Pd3Ga2B (Pmm2)

Pd3Ga2B was modelled from Ir3Ga2B (Pmm2; itself a constructed crystal) by replacing Ir by Pd.

r2SCAN: meta-GGA DFT (our DFT code), gave the structure
HSE06: hybrid DFT (our DFT code), relaxed for itself

Computing times, on virtual CPUs of a shared AMD EPYC server
Method | k-points | One run
r2SCAN (our DFT code) | 14×14×4 | 2.3 min on 1 CPU
r2SCAN+SOC (our DFT code) | 14×14×4 | 2.9 min on 2 CPUs
r2SCAN-L (VASP) | 14×14×4 | not given
HSE06 (our DFT code) | 11×11×3 | 59 s on 4 CPUs
HISS+SOC (our DFT code) | 11×11×3 | 2.6 min on 12 CPUs
One run is the wall time to compute the 6-atom cell from scratch, at fixed geometry with those k-points, plus any analysis of its bands, orbitals and charges, which differs between methods.

The plasma energy is the unscreened one, from the bands' slopes on the Fermi surface, which was sampled on a fine grid of its own, and not on the k-mesh. It is not the plasmon's energy, which is shifted by transitions between bands. Among metals that have been measured, Drude fits to optical data mostly come within 10% of such values for simple and noble metals. They are up to about 40% lower for transition metals and their compounds, and lower still for strongly correlated ones. The mean over directions is a root mean square. The product ρλ of resistivity and mean free path follows from the Fermi surface alone, which was sampled on a fine grid of its own, and not on the k-mesh. It assumes one mean free path λ for all electrons, and gives neither ρ nor λ by itself. The smaller it is, the less resistivity a thin film's or wire's surfaces add. As a guide to real films it is rough: among metals that have been measured, fits to resistivity against thickness match it for some, and are larger for most, at times tenfold. The mean over directions is a harmonic one. HSE06 tends to make a metal's bands too wide and its moments too large, so a GGA is often nearer to measurement.

The crystal is orthorhombic (Pmm2). Its primitive cell in POSCAR format:
Pd3Ga2B
1.0
2.8737 0 0
0 3.1774 0
0 0 9.1259
B Ga Pd
1 2 3
Direct
0.5 0 0.5188
0.5 0.5 0.1725
0.5 0.5 0.8297
0 0 0.0041
0 0 0.3356
0 0.5 0.5911

Formation energy (eV/atom): r2SCAN gives −0.308, HSE06 gives −0.428
Volume per atom (Å³): r2SCAN gives 13.89, HSE06 gives 13.87
Drude plasma energy (mean over directions), in eV: r2SCAN gives 5.54
Resistivity times mean free path, ρλ (mean over directions), in 10⁻¹⁶ Ω m²: r2SCAN gives 12.2

It has no band gap in r2SCAN. It has none in HSE06 or HISS+SOC either.

At 0 K, PBEsol in our DFT code finds an imaginary vibration in a supercell of 300 atoms, which may only come from too few k-points.